Relaxed structures from a DFT study of a neutral Al atom on Si's site in H-covered 4H-SiC(11-20)

They can include metastable forms and reference structures, such as a clean host or a free molecule. Learned potentials proposed many of the starting structures, and made any amorphous part.

A slab (AlC64H32Si63, net moment 1 μB), relaxed in r2SCAN+rVV10 with the first 32 atoms held:
160
Lattice="10.6518 0 0 0 10.0684 0 0 0 25" pbc="T T F"
H 2.848 2.021 6
H 8.174 2.021 6
H 1.073 4.538 6
H 6.399 4.538 6
H 4.253 7.055 6
H 9.579 7.055 6
H 0.702 9.572 6
H 6.028 9.572 6
H 0.509 2.25 6.335
H 5.835 2.25 6.335
H 4.06 4.767 6.335
H 9.386 4.767 6.335
H 1.266 7.284 6.335
H 6.592 7.284 6.335
H 3.041 9.801 6.335
H 8.367 9.801 6.335
Si 0 0 7.217
Si 5.326 0 7.217
C 0 1.89 7.217
C 5.326 1.89 7.217
Si 3.551 2.517 7.217
Si 8.877 2.517 7.217
C 3.551 4.407 7.217
C 8.877 4.407 7.217
Si 1.775 5.034 7.217
Si 7.101 5.034 7.217
C 1.775 6.924 7.217
C 7.101 6.924 7.217
Si 3.551 7.551 7.217
Si 8.877 7.551 7.217
C 3.551 9.441 7.217
C 8.877 9.441 7.217
Si 2.654 0.003 8.739
Si 7.979 0.004 8.739
C 2.661 1.894 8.741
C 7.988 1.895 8.742
Si 0.892 2.521 8.739
Si 6.218 2.521 8.739
C 0.892 4.402 8.744
C 6.218 4.402 8.744
Si 4.448 5.039 8.739
Si 9.773 5.039 8.74
C 4.439 6.929 8.743
C 9.765 6.929 8.743
Si 0.883 7.555 8.74
Si 6.209 7.555 8.739
C 0.883 9.436 8.744
C 6.209 9.436 8.744
Si 5.321 0.001 10.278
Si 10.647 0.001 10.278
C -0.001 1.893 10.274
C 5.325 1.893 10.274
Si 3.552 2.519 10.277
Si 8.877 2.519 10.279
C 3.554 4.405 10.273
C 8.88 4.405 10.275
Si 1.779 5.036 10.279
Si 7.105 5.036 10.28
C 1.774 6.928 10.276
C 7.1 6.928 10.275
Si 3.549 7.552 10.28
Si 8.874 7.553 10.278
C 3.547 9.439 10.275
C 8.872 9.44 10.275
Si 2.661 -0.001 11.814
Si 7.986 0.001 11.814
C 2.661 1.893 11.81
C 7.987 1.894 11.812
Si 0.886 2.517 11.815
Si 6.211 2.517 11.815
C 0.888 4.404 11.813
C 6.215 4.404 11.813
Si 4.44 5.035 11.815
Si 9.763 5.036 11.816
C 4.437 6.928 11.816
C 9.762 6.929 11.815
Si 0.887 7.551 11.815
Si 6.212 7.551 11.815
C 0.885 9.438 11.814
C 6.211 9.438 11.813
C 10.647 1.893 13.349
C 3.551 4.404 13.344
C 3.548 9.434 13.35
Si 10.649 -0.001 13.352
C 5.323 1.892 13.35
Si 3.546 2.518 13.352
Si 8.871 2.517 13.354
C 8.875 4.404 13.351
Si 1.775 5.036 13.354
Si 7.095 5.036 13.358
C 1.772 6.927 13.354
C 7.097 6.928 13.354
Si 3.551 7.549 13.359
Si 8.873 7.552 13.353
C 8.872 9.438 13.352
Si 5.323 10.067 13.352
Si 2.658 -0.001 14.886
Si 7.982 0.001 14.892
C 2.655 1.884 14.875
C 7.984 1.894 14.887
Si 0.884 2.517 14.891
Si 6.206 2.519 14.895
C 0.884 4.403 14.884
C 6.211 4.404 14.891
Si 4.427 5.035 14.911
Si 9.756 5.042 14.894
C 4.431 6.927 14.9
C 9.757 6.93 14.892
Si 6.206 7.549 14.896
Si 0.885 7.551 14.894
C 0.881 9.437 14.888
C 6.207 9.437 14.889
Si 5.314 0.006 16.427
Si 10.641 0.002 16.426
C 5.319 1.892 16.426
C 10.644 1.892 16.424
Si 3.543 2.525 16.421
Si 8.873 2.527 16.424
C 3.519 4.373 16.385
C 8.875 4.406 16.425
Si 1.777 5.04 16.439
Si 7.083 5.04 16.444
C 1.77 6.925 16.432
C 7.09 6.927 16.434
Si 3.549 7.56 16.45
Si 8.859 7.557 16.431
C 3.541 9.445 16.423
C 8.872 9.438 16.427
C 2.635 1.888 17.925
C 7.981 1.881 17.931
C 0.849 4.388 17.928
C 6.249 4.355 17.941
C 9.771 6.922 17.935
C 0.907 9.422 17.927
C 6.244 9.433 17.923
Si 2.652 0.021 17.952
Si 7.984 0.013 17.956
Si 0.887 2.527 17.95
Si 6.214 2.52 17.958
Si 9.759 5.049 17.959
C 4.426 6.997 17.977
Si 0.874 7.559 17.956
Si 6.178 7.568 17.956
Al 4.347 5.041 18.138
H 3.141 2.275 18.818
H 8.48 2.265 18.828
H 1.37 4.727 18.834
H 9.262 7.292 18.833
H 0.395 9.772 18.833
H 5.73 9.777 18.831
H 6.697 4.742 18.866
H 3.947 7.453 18.852
H 5.534 2.021 19.188
H 0.192 2.052 19.183
H 9.07 4.581 19.194
H 1.557 7.086 19.194
H 6.894 7.107 19.185
H 3.34 9.636 19.193
H 8.672 9.612 19.193
H 3.643 4.485 19.464

A slab (AlC64H32Si63, net moment 1 μB), relaxed in r2SCAN+rVV10 with the first 32 atoms held:
160
Lattice="10.6518 0 0 0 10.0684 0 0 0 25" pbc="T T F"
H 2.848 2.021 6
H 8.174 2.021 6
H 1.073 4.538 6
H 6.399 4.538 6
H 4.253 7.055 6
H 9.579 7.055 6
H 0.702 9.572 6
H 6.028 9.572 6
H 0.509 2.25 6.335
H 5.835 2.25 6.335
H 4.06 4.767 6.335
H 9.386 4.767 6.335
H 1.266 7.284 6.335
H 6.592 7.284 6.335
H 3.041 9.801 6.335
H 8.367 9.801 6.335
Si 0 0 7.217
Si 5.326 0 7.217
C 0 1.89 7.217
C 5.326 1.89 7.217
Si 3.551 2.517 7.217
Si 8.877 2.517 7.217
C 3.551 4.407 7.217
C 8.877 4.407 7.217
Si 1.775 5.034 7.217
Si 7.101 5.034 7.217
C 1.775 6.924 7.217
C 7.101 6.924 7.217
Si 3.551 7.551 7.217
Si 8.877 7.551 7.217
C 3.551 9.441 7.217
C 8.877 9.441 7.217
Si 2.654 0.004 8.739
Si 7.98 0.004 8.739
C 2.661 1.895 8.742
C 7.988 1.895 8.742
Si 0.892 2.521 8.739
Si 6.218 2.521 8.738
C 0.892 4.402 8.744
C 6.218 4.402 8.745
Si 4.448 5.038 8.739
Si 9.773 5.038 8.74
C 4.439 6.929 8.742
C 9.766 6.929 8.742
Si 0.883 7.555 8.739
Si 6.21 7.555 8.739
C 0.884 9.436 8.744
C 6.21 9.436 8.743
Si 5.323 0.001 10.278
Si 10.648 0.001 10.279
C 0 1.894 10.275
C 5.326 1.894 10.272
Si 3.553 2.519 10.277
Si 8.878 2.519 10.279
C 3.555 4.405 10.276
C 8.88 4.405 10.276
Si 1.78 5.036 10.279
Si 7.105 5.035 10.28
C 1.776 6.928 10.275
C 7.102 6.927 10.273
Si 3.55 7.553 10.279
Si 8.875 7.553 10.278
C 3.548 9.439 10.275
C 8.874 9.439 10.275
Si 2.664 0.001 11.816
Si 7.988 0.001 11.815
C 2.663 1.894 11.813
C 7.988 1.893 11.814
Si 0.887 2.518 11.813
Si 6.211 2.517 11.812
C 0.89 4.404 11.815
C 6.216 4.404 11.816
Si 4.441 5.035 11.816
Si 9.765 5.035 11.816
C 4.44 6.928 11.813
C 9.766 6.928 11.813
Si 0.89 7.551 11.815
Si 6.216 7.55 11.814
C 0.887 9.439 11.814
C 6.213 9.437 11.811
C 5.329 1.895 13.346
C 7.104 6.924 13.349
Si 0.002 0.001 13.354
Si 5.331 0.003 13.352
C 10.65 1.893 13.351
Si 3.552 2.519 13.351
Si 8.871 2.517 13.355
C 3.554 4.404 13.354
C 8.879 4.402 13.355
Si 1.779 5.036 13.352
Si 7.1 5.031 13.36
C 1.779 6.928 13.351
Si 8.879 7.55 13.352
Si 3.556 7.552 13.354
C 3.552 9.439 13.351
C 8.878 9.437 13.351
Si 2.668 0.005 14.894
Si 7.99 0 14.895
C 2.66 1.896 14.889
C 7.992 1.891 14.897
Si 0.887 2.525 14.884
Si 6.2 2.513 14.91
C 0.894 4.406 14.89
C 6.22 4.402 14.899
Si 4.445 5.035 14.897
Si 9.765 5.036 14.895
C 4.442 6.928 14.888
C 9.768 6.926 14.886
Si 0.891 7.55 14.892
Si 6.22 7.551 14.889
C 0.89 9.438 14.888
C 6.217 9.433 14.881
Si 0 0.002 16.432
Si 5.325 0.015 16.415
C 0.012 1.889 16.43
C 5.311 1.866 16.399
Si 3.573 2.52 16.426
Si 8.873 2.531 16.432
C 3.564 4.405 16.434
C 8.881 4.405 16.433
Si 1.792 5.035 16.43
C 1.78 6.923 16.426
C 7.11 6.93 16.42
Si 3.549 7.559 16.425
Si 8.874 7.55 16.423
C 3.551 9.434 16.426
C 8.887 9.429 16.422
Si 7.096 5.036 16.454
C 2.658 1.886 17.929
C 0.871 4.386 17.929
C 4.45 6.938 17.935
C 9.787 6.917 17.93
Si 6.21 7.562 17.945
C 0.92 9.42 17.929
C 6.245 9.423 17.911
Si 2.669 0.015 17.956
C 8.115 1.832 17.969
Si 0.911 2.525 17.958
C 6.209 4.456 17.965
Si 9.775 5.045 17.96
Si 4.46 5.06 17.967
Si 0.886 7.557 17.951
Si 8.004 10.056 17.972
Al 6.177 2.495 18.095
H 3.178 2.246 18.825
H 1.386 4.734 18.835
H 3.947 7.319 18.831
H 9.277 7.288 18.828
H 0.408 9.768 18.837
H 5.75 9.786 18.822
H 8.589 2.221 18.875
H 6.702 4.852 18.862
H 0.235 2.052 19.199
H 3.738 4.608 19.191
H 9.092 4.58 19.199
H 1.576 7.085 19.188
H 6.901 7.113 19.187
H 8.651 9.52 19.205
H 3.353 9.615 19.193
H 5.546 1.927 19.462

A slab (AlC64H32Si63, net moment 1 μB), relaxed in r2SCAN+rVV10 with the first 32 atoms held:
160
Lattice="10.6518 0 0 0 10.0684 0 0 0 25" pbc="T T F"
H 2.848 2.021 6
H 8.174 2.021 6
H 1.073 4.538 6
H 6.399 4.538 6
H 4.253 7.055 6
H 9.579 7.055 6
H 0.702 9.572 6
H 6.028 9.572 6
H 0.509 2.25 6.335
H 5.835 2.25 6.335
H 4.06 4.767 6.335
H 9.386 4.767 6.335
H 1.266 7.284 6.335
H 6.592 7.284 6.335
H 3.041 9.801 6.335
H 8.367 9.801 6.335
Si 0 0 7.217
Si 5.326 0 7.217
C 0 1.89 7.217
C 5.326 1.89 7.217
Si 3.551 2.517 7.217
Si 8.877 2.517 7.217
C 3.551 4.407 7.217
C 8.877 4.407 7.217
Si 1.775 5.034 7.217
Si 7.101 5.034 7.217
C 1.775 6.924 7.217
C 7.101 6.924 7.217
Si 3.551 7.551 7.217
Si 8.877 7.551 7.217
C 3.551 9.441 7.217
C 8.877 9.441 7.217
Si 2.654 0.004 8.74
Si 7.98 0.004 8.74
C 2.662 1.894 8.742
C 7.987 1.894 8.742
Si 0.892 2.521 8.739
Si 6.217 2.521 8.74
C 0.891 4.401 8.74
C 6.217 4.402 8.744
Si 4.447 5.038 8.74
Si 9.773 5.038 8.739
C 4.439 6.929 8.742
C 9.765 6.929 8.743
Si 0.884 7.555 8.74
Si 6.209 7.555 8.739
C 0.883 9.436 8.744
C 6.209 9.436 8.745
Si 5.322 0.001 10.279
Si 10.649 0 10.279
C -0.001 1.892 10.273
C 5.325 1.894 10.275
Si 3.551 2.519 10.28
Si 8.878 2.519 10.279
C 3.554 4.405 10.274
C 8.879 4.405 10.274
Si 1.778 5.035 10.275
Si 7.103 5.036 10.279
C 1.775 6.927 10.275
C 7.1 6.928 10.276
Si 3.548 7.553 10.279
Si 8.875 7.553 10.28
C 3.547 9.439 10.276
C 8.872 9.439 10.276
Si 2.661 0 11.817
Si 7.987 0 11.817
C 2.662 1.893 11.815
C 7.986 1.893 11.814
Si 0.884 2.518 11.816
Si 6.21 2.518 11.816
C 0.89 4.404 11.802
C 6.212 4.405 11.813
Si 4.434 5.036 11.818
Si 9.765 5.035 11.816
C 4.437 6.928 11.815
C 9.763 6.928 11.816
Si 0.89 7.549 11.818
Si 6.213 7.552 11.815
C 0.886 9.435 11.813
C 6.21 9.439 11.815
C 10.646 1.883 13.345
Si -0.001 0 13.351
Si 5.324 0 13.356
C 5.325 1.893 13.354
Si 3.544 2.519 13.359
Si 8.874 2.519 13.355
C 3.55 4.404 13.354
C 8.873 4.404 13.35
Si 1.759 5.03 13.363
Si 7.097 5.039 13.352
C 1.772 6.926 13.357
C 7.099 6.929 13.354
Si 3.548 7.549 13.358
Si 8.88 7.551 13.358
C 3.548 9.437 13.355
C 8.872 9.436 13.354
C 0.859 4.374 14.839
Si 2.66 0.005 14.897
Si 7.989 0.003 14.896
C 2.663 1.895 14.892
C 7.991 1.896 14.893
Si 0.877 2.524 14.892
Si 6.21 2.52 14.896
C 6.224 4.405 14.888
Si 4.428 5.038 14.903
Si 9.769 5.036 14.9
C 4.433 6.93 14.896
C 9.763 6.929 14.895
Si 0.896 7.558 14.909
Si 6.21 7.552 14.896
C 0.881 9.448 14.886
C 6.212 9.439 14.891
Si 5.323 0.004 16.433
Si 10.646 0.01 16.432
C 5.335 1.887 16.434
C 10.648 1.897 16.434
Si 3.551 2.524 16.436
Si 8.883 2.531 16.433
C 3.637 4.371 16.439
C 8.879 4.409 16.438
Si 7.107 5.04 16.433
C 7.102 6.928 16.431
C 1.771 7.001 16.444
Si 3.53 7.567 16.435
Si 8.875 7.558 16.434
C 8.875 9.441 16.432
C 3.556 9.451 16.435
Al 1.739 5.035 16.506
C 2.64 1.892 17.942
C 7.975 1.89 17.939
C 6.205 4.392 17.942
C 4.455 6.923 17.938
C 9.777 6.929 17.944
C 0.903 9.44 17.943
C 6.242 9.422 17.934
Si 2.653 0.022 17.963
Si 7.987 0.017 17.96
Si 0.866 2.506 17.997
Si 6.222 2.531 17.958
Si 4.451 5.05 17.965
Si 9.732 5.05 18.005
Si 0.88 7.579 17.957
Si 6.206 7.56 17.955
C 0.776 4.336 18.091
H 3.151 2.267 18.837
H 8.485 2.262 18.837
H 6.728 4.737 18.843
H 3.95 7.29 18.839
H 9.27 7.317 18.837
H 0.396 9.811 18.842
H 5.727 9.769 18.84
H 1.26 4.674 19.016
H 0.204 1.892 19.19
H 5.53 2.056 19.193
H 3.766 4.585 19.205
H 8.908 4.668 19.192
H 1.563 7.11 19.201
H 6.897 7.089 19.192
H 3.345 9.617 19.197
H 8.673 9.621 19.199

A slab (AlC64H32Si63, net moment 1 μB), relaxed in r2SCAN+rVV10 with the first 32 atoms held:
160
Lattice="10.6518 0 0 0 10.0684 0 0 0 25" pbc="T T F"
H 2.848 2.021 6
H 8.174 2.021 6
H 1.073 4.538 6
H 6.399 4.538 6
H 4.253 7.055 6
H 9.579 7.055 6
H 0.702 9.572 6
H 6.028 9.572 6
H 0.509 2.25 6.335
H 5.835 2.25 6.335
H 4.06 4.767 6.335
H 9.386 4.767 6.335
H 1.266 7.284 6.335
H 6.592 7.284 6.335
H 3.041 9.801 6.335
H 8.367 9.801 6.335
Si 0 0 7.217
Si 5.326 0 7.217
C 0 1.89 7.217
C 5.326 1.89 7.217
Si 3.551 2.517 7.217
Si 8.877 2.517 7.217
C 3.551 4.407 7.217
C 8.877 4.407 7.217
Si 1.775 5.034 7.217
Si 7.101 5.034 7.217
C 1.775 6.924 7.217
C 7.101 6.924 7.217
Si 3.551 7.551 7.217
Si 8.877 7.551 7.217
C 3.551 9.441 7.217
C 8.877 9.441 7.217
Si 2.655 0.004 8.74
Si 7.98 0.004 8.74
C 2.661 1.894 8.738
C 7.988 1.895 8.742
Si 0.892 2.521 8.738
Si 6.218 2.521 8.739
C 0.892 4.402 8.745
C 6.218 4.402 8.745
Si 4.447 5.039 8.74
Si 9.773 5.038 8.739
C 4.44 6.929 8.742
C 9.765 6.929 8.742
Si 0.884 7.555 8.74
Si 6.21 7.555 8.74
C 0.884 9.436 8.744
C 6.21 9.436 8.744
Si 5.323 0.001 10.28
Si 10.65 0.002 10.28
C -0.001 1.894 10.274
C 5.326 1.893 10.274
Si 3.551 2.519 10.273
Si 8.877 2.519 10.277
C 3.555 4.405 10.275
C 8.88 4.405 10.276
Si 1.78 5.035 10.279
Si 7.104 5.035 10.28
C 1.776 6.928 10.275
C 7.102 6.927 10.275
Si 3.551 7.552 10.28
Si 8.876 7.553 10.28
C 3.548 9.438 10.275
C 8.874 9.44 10.276
Si 2.667 0.004 11.817
Si 7.99 0.001 11.818
C 2.666 1.895 11.801
C 7.987 1.894 11.813
Si 0.888 2.517 11.813
Si 6.208 2.516 11.816
C 0.891 4.404 11.816
C 6.216 4.402 11.817
Si 4.438 5.033 11.819
Si 9.767 5.036 11.816
C 4.44 6.925 11.813
C 9.766 6.928 11.814
Si 6.216 7.55 11.816
Si 0.892 7.552 11.818
C 0.888 9.439 11.815
C 6.214 9.437 11.815
Si 8.873 2.522 13.348
Si 0.006 0.003 13.358
C 5.328 1.89 13.357
C 10.646 1.894 13.351
Si 3.536 2.512 13.358
C 3.555 4.402 13.358
C 8.88 4.405 13.354
Si 1.779 5.034 13.357
Si 7.1 5.034 13.357
C 1.779 6.927 13.354
C 7.104 6.925 13.352
Si 8.881 7.55 13.356
Si 3.558 7.552 13.355
C 3.554 9.433 13.35
C 8.878 9.437 13.354
Si 5.329 10.067 13.359
C 2.637 1.863 14.837
Si 2.668 0.011 14.891
Si 7.996 0.003 14.9
C 8.005 1.893 14.892
Si 0.9 2.514 14.891
Si 6.209 2.519 14.901
C 0.898 4.404 14.895
C 6.219 4.405 14.895
Si 4.432 5.042 14.91
Si 9.773 5.034 14.896
C 4.444 6.939 14.888
C 9.767 6.926 14.891
Si 6.217 7.55 14.894
Si 0.893 7.553 14.897
C 0.887 9.433 14.891
C 6.22 9.432 14.89
Si 0.009 0.002 16.433
Si 5.345 0.002 16.445
C 0.016 1.888 16.436
Si 8.897 2.523 16.434
C 8.886 4.402 16.432
C 3.562 4.479 16.443
Si 1.8 5.045 16.435
Si 7.112 5.035 16.433
C 1.775 6.936 16.433
C 7.11 6.924 16.429
Si 3.556 7.562 16.437
Si 8.878 7.556 16.429
C 3.554 9.448 16.44
C 8.885 9.438 16.433
C 5.432 1.852 16.45
Al 3.54 2.515 16.478
C 0.873 4.386 17.933
C 6.198 4.392 17.938
C 9.781 6.916 17.936
C 0.91 9.41 17.935
C 6.262 9.413 17.946
Si 2.663 0.001 18.001
Si 8.003 0.017 17.967
C 8.01 1.89 17.955
Si 0.892 2.518 17.986
Si 6.251 2.527 17.969
Si 9.779 5.045 17.959
Si 4.446 5.067 17.96
C 4.472 6.941 17.951
Si 0.882 7.555 17.956
Si 6.225 7.555 17.962
C 2.606 1.838 18.091
H 8.537 2.253 18.845
H 1.382 4.734 18.842
H 6.713 4.747 18.84
H 3.976 7.325 18.849
H 9.274 7.287 18.834
H 0.401 9.773 18.838
H 5.746 9.76 18.851
H 3.101 2.213 18.993
H 0.096 2.1 19.184
H 5.573 2.053 19.212
H 3.768 4.604 19.206
H 9.086 4.582 19.196
H 1.57 7.078 19.192
H 6.921 7.071 19.191
H 3.355 9.51 19.199
H 8.697 9.612 19.199

A slab (AlC64H32Si63, net moment 1 μB), relaxed in r2SCAN+rVV10 with the first 32 atoms held:
160
Lattice="10.6518 0 0 0 10.0684 0 0 0 25" pbc="T T F"
H 2.848 2.021 6
H 8.174 2.021 6
H 1.073 4.538 6
H 6.399 4.538 6
H 4.253 7.055 6
H 9.579 7.055 6
H 0.702 9.572 6
H 6.028 9.572 6
H 0.509 2.25 6.335
H 5.835 2.25 6.335
H 4.06 4.767 6.335
H 9.386 4.767 6.335
H 1.266 7.284 6.335
H 6.592 7.284 6.335
H 3.041 9.801 6.335
H 8.367 9.801 6.335
Si 0 0 7.217
Si 5.326 0 7.217
C 0 1.89 7.217
C 5.326 1.89 7.217
Si 3.551 2.517 7.217
Si 8.877 2.517 7.217
C 3.551 4.407 7.217
C 8.877 4.407 7.217
Si 1.775 5.034 7.217
Si 7.101 5.034 7.217
C 1.775 6.924 7.217
C 7.101 6.924 7.217
Si 3.551 7.551 7.217
Si 8.877 7.551 7.217
C 3.551 9.441 7.217
C 8.877 9.441 7.217
Si 2.655 0.003 8.74
Si 7.98 0.004 8.74
C 2.662 1.893 8.741
C 7.988 1.895 8.743
Si 0.892 2.521 8.74
Si 6.217 2.522 8.741
C 0.89 4.401 8.743
C 6.218 4.402 8.743
Si 4.447 5.039 8.735
Si 9.772 5.039 8.739
C 4.44 6.929 8.742
C 9.765 6.929 8.743
Si 0.884 7.555 8.741
Si 6.209 7.556 8.74
C 0.883 9.436 8.745
C 6.21 9.436 8.745
Si 5.323 0.001 10.282
Si 10.649 0.001 10.281
C -0.001 1.893 10.276
C 5.327 1.894 10.277
Si 3.551 2.52 10.279
Si 8.877 2.519 10.28
C 3.556 4.406 10.261
C 8.877 4.406 10.274
Si 1.78 5.035 10.277
Si 7.101 5.037 10.28
C 1.775 6.927 10.276
C 7.101 6.928 10.276
Si 3.552 7.552 10.282
Si 8.875 7.554 10.28
C 3.548 9.437 10.275
C 8.873 9.44 10.277
Si 2.663 0.002 11.814
Si 7.99 0 11.819
C 2.66 1.885 11.808
C 7.991 1.894 11.818
Si 0.888 2.518 11.815
Si 6.211 2.52 11.82
C 0.883 4.404 11.811
C 6.217 4.405 11.816
Si 4.425 5.03 11.817
Si 9.764 5.038 11.811
C 4.437 6.928 11.818
C 9.764 6.928 11.816
Si 6.214 7.549 11.819
Si 0.893 7.55 11.82
C 0.886 9.436 11.816
C 6.213 9.438 11.818
C 3.522 4.375 13.292
Si 0.007 -0.001 13.359
Si 5.328 0.006 13.359
C 0.007 1.893 13.358
C 5.329 1.896 13.357
Si 3.543 2.525 13.351
Si 8.879 2.519 13.358
C 8.895 4.404 13.354
Si 1.782 5.032 13.353
Si 7.1 5.036 13.361
C 1.778 6.927 13.357
C 7.102 6.929 13.358
Si 3.563 7.563 13.368
Si 8.879 7.551 13.359
C 8.88 9.437 13.356
C 3.546 9.453 13.351
Si 2.669 0.009 14.903
Si 7.997 0.002 14.899
C 2.67 1.901 14.903
C 8.008 1.886 14.897
Si 0.894 2.522 14.901
Si 6.22 2.519 14.9
C 0.9 4.406 14.903
C 6.312 4.37 14.899
Al 4.421 5.045 14.92
Si 9.771 5.039 14.903
C 9.767 6.929 14.897
C 4.439 7.012 14.9
Si 0.897 7.549 14.9
Si 6.206 7.565 14.899
C 0.891 9.438 14.897
C 6.223 9.453 14.897
Si 0 0.001 16.435
Si 5.322 0.009 16.437
C 0.004 1.89 16.438
C 5.326 1.895 16.441
Si 8.886 2.526 16.434
C 8.894 4.405 16.447
Si 7.11 5.039 16.436
C 1.782 6.924 16.441
C 7.106 6.928 16.435
Si 3.558 7.569 16.431
Si 8.874 7.557 16.434
C 8.881 9.437 16.438
Si 3.548 2.531 16.46
C 3.518 4.376 16.548
Si 1.786 5.032 16.461
C 3.547 9.452 16.451
C 7.977 1.889 17.941
C 6.196 4.394 17.944
C 4.458 6.928 17.948
C 9.781 6.923 17.945
C 0.911 9.417 17.939
C 6.244 9.423 17.936
Si 2.657 0.01 17.978
Si 7.987 0.017 17.962
C 2.638 1.872 17.966
Si 0.889 2.522 17.97
Si 6.223 2.533 17.959
C 0.845 4.385 17.96
Si 4.439 5.051 18.007
Si 9.761 5.053 17.981
Si 0.885 7.557 17.959
Si 6.21 7.559 17.959
H 8.486 2.26 18.838
H 6.718 4.735 18.848
H 3.957 7.315 18.843
H 9.276 7.305 18.84
H 0.394 9.764 18.844
H 5.731 9.77 18.843
H 3.146 2.261 18.857
H 1.372 4.727 18.861
H 0.187 2.043 19.198
H 5.539 2.056 19.199
H 9.051 4.599 19.212
H 1.57 7.086 19.201
H 6.906 7.093 19.196
H 3.341 9.596 19.213
H 8.676 9.622 19.202
H 3.838 4.635 19.313

A slab (AlC64H32Si63, net moment 1 μB), relaxed in r2SCAN+rVV10 with the first 32 atoms held:
160
Lattice="10.6518 0 0 0 10.0684 0 0 0 25" pbc="T T F"
H 2.848 2.021 6
H 8.174 2.021 6
H 1.073 4.538 6
H 6.399 4.538 6
H 4.253 7.055 6
H 9.579 7.055 6
H 0.702 9.572 6
H 6.028 9.572 6
H 0.509 2.25 6.335
H 5.835 2.25 6.335
H 4.06 4.767 6.335
H 9.386 4.767 6.335
H 1.266 7.284 6.335
H 6.592 7.284 6.335
H 3.041 9.801 6.335
H 8.367 9.801 6.335
Si 0 0 7.217
Si 5.326 0 7.217
C 0 1.89 7.217
C 5.326 1.89 7.217
Si 3.551 2.517 7.217
Si 8.877 2.517 7.217
C 3.551 4.407 7.217
C 8.877 4.407 7.217
Si 1.775 5.034 7.217
Si 7.101 5.034 7.217
C 1.775 6.924 7.217
C 7.101 6.924 7.217
Si 3.551 7.551 7.217
Si 8.877 7.551 7.217
C 3.551 9.441 7.217
C 8.877 9.441 7.217
Si 2.655 0.005 8.741
Si 7.98 0.004 8.74
C 2.66 1.895 8.741
C 7.987 1.895 8.741
Si 0.891 2.521 8.739
Si 6.217 2.522 8.734
C 0.892 4.402 8.745
C 6.218 4.402 8.744
Si 4.448 5.038 8.74
Si 9.773 5.038 8.74
C 4.439 6.929 8.743
C 9.766 6.929 8.743
Si 0.884 7.555 8.741
Si 6.21 7.555 8.741
C 0.884 9.436 8.745
C 6.21 9.435 8.744
Si 5.326 0.004 10.28
Si 10.649 0.002 10.281
C 5.328 1.895 10.26
C 10.649 1.893 10.274
Si 3.553 2.519 10.276
Si 8.874 2.518 10.279
C 3.555 4.405 10.277
C 8.88 4.404 10.278
Si 1.78 5.036 10.28
Si 7.103 5.033 10.282
C 1.777 6.928 10.276
C 7.102 6.925 10.274
Si 3.552 7.554 10.282
Si 8.876 7.552 10.28
C 3.549 9.441 10.277
C 8.874 9.438 10.276
Si 2.666 0.005 11.82
Si 7.991 0 11.82
C 2.654 1.895 11.81
C 7.99 1.892 11.817
Si 0.885 2.521 11.808
Si 6.199 2.511 11.815
C 0.891 4.405 11.817
C 6.218 4.403 11.819
Si 4.442 5.035 11.819
Si 9.764 5.035 11.819
C 4.441 6.928 11.817
C 9.767 6.926 11.814
Si 0.891 7.55 11.818
Si 6.22 7.553 11.816
C 0.888 9.437 11.816
C 6.216 9.433 11.812
Si 5.33 0.009 13.35
C 5.292 1.861 13.289
Si 3.557 2.513 13.348
C 7.108 6.939 13.35
Si 0.009 0.002 13.36
C 0.016 1.893 13.354
Si 8.875 2.518 13.359
C 3.558 4.404 13.358
C 8.881 4.405 13.358
Si 1.781 5.033 13.357
Si 7.095 5.044 13.367
C 1.777 6.925 13.356
Si 3.555 7.553 13.359
Si 8.882 7.55 13.356
C 3.549 9.434 13.356
C 8.884 9.432 13.353
Si 2.677 0.002 14.902
Si 8.013 0.003 14.906
C 2.678 1.893 14.901
C 8.094 1.856 14.904
Si 0.898 2.519 14.9
Al 6.202 2.514 14.91
C 0.898 4.404 14.897
C 6.224 4.482 14.899
Si 4.456 5.046 14.898
Si 9.768 5.034 14.899
C 4.435 6.941 14.896
C 9.769 6.928 14.896
Si 0.894 7.55 14.898
Si 6.222 7.555 14.901
C 0.894 9.438 14.897
C 6.216 9.448 14.9
Si 0.008 0.004 16.439
C 0.024 1.891 16.449
Si 3.568 2.521 16.45
Si 8.894 2.522 16.436
C 3.562 4.404 16.439
C 8.886 4.404 16.438
Si 1.791 5.035 16.435
Si 7.108 5.046 16.427
C 1.783 6.924 16.436
C 7.116 6.937 16.445
Si 3.554 7.558 16.434
Si 8.882 7.556 16.439
C 3.555 9.434 16.442
C 8.892 9.431 16.446
Si 5.332 0.007 16.465
C 5.296 1.855 16.554
C 0.871 4.391 17.939
C 6.203 4.392 17.941
C 4.465 6.921 17.942
C 9.792 6.919 17.946
C 0.924 9.418 17.94
Si 2.669 0.017 17.969
Si 8.001 0.011 17.971
C 2.643 1.887 17.96
C 7.993 1.883 17.951
Si 0.9 2.531 17.974
Si 6.233 2.527 18.002
Si 4.457 5.048 17.964
Si 9.775 5.048 17.963
Si 0.892 7.556 17.96
Si 6.223 7.553 17.97
C 6.258 9.409 17.955
H 8.51 2.248 18.846
H 3.172 2.254 18.847
H 1.384 4.744 18.844
H 6.712 4.754 18.844
H 3.957 7.291 18.839
H 9.283 7.292 18.842
H 0.409 9.767 18.845
H 5.749 9.772 18.858
H 0.198 2.066 19.209
H 3.764 4.585 19.202
H 9.09 4.582 19.203
H 1.586 7.085 19.197
H 6.904 7.065 19.206
H 3.359 9.617 19.205
H 8.695 9.615 19.207
H 5.629 2.107 19.307
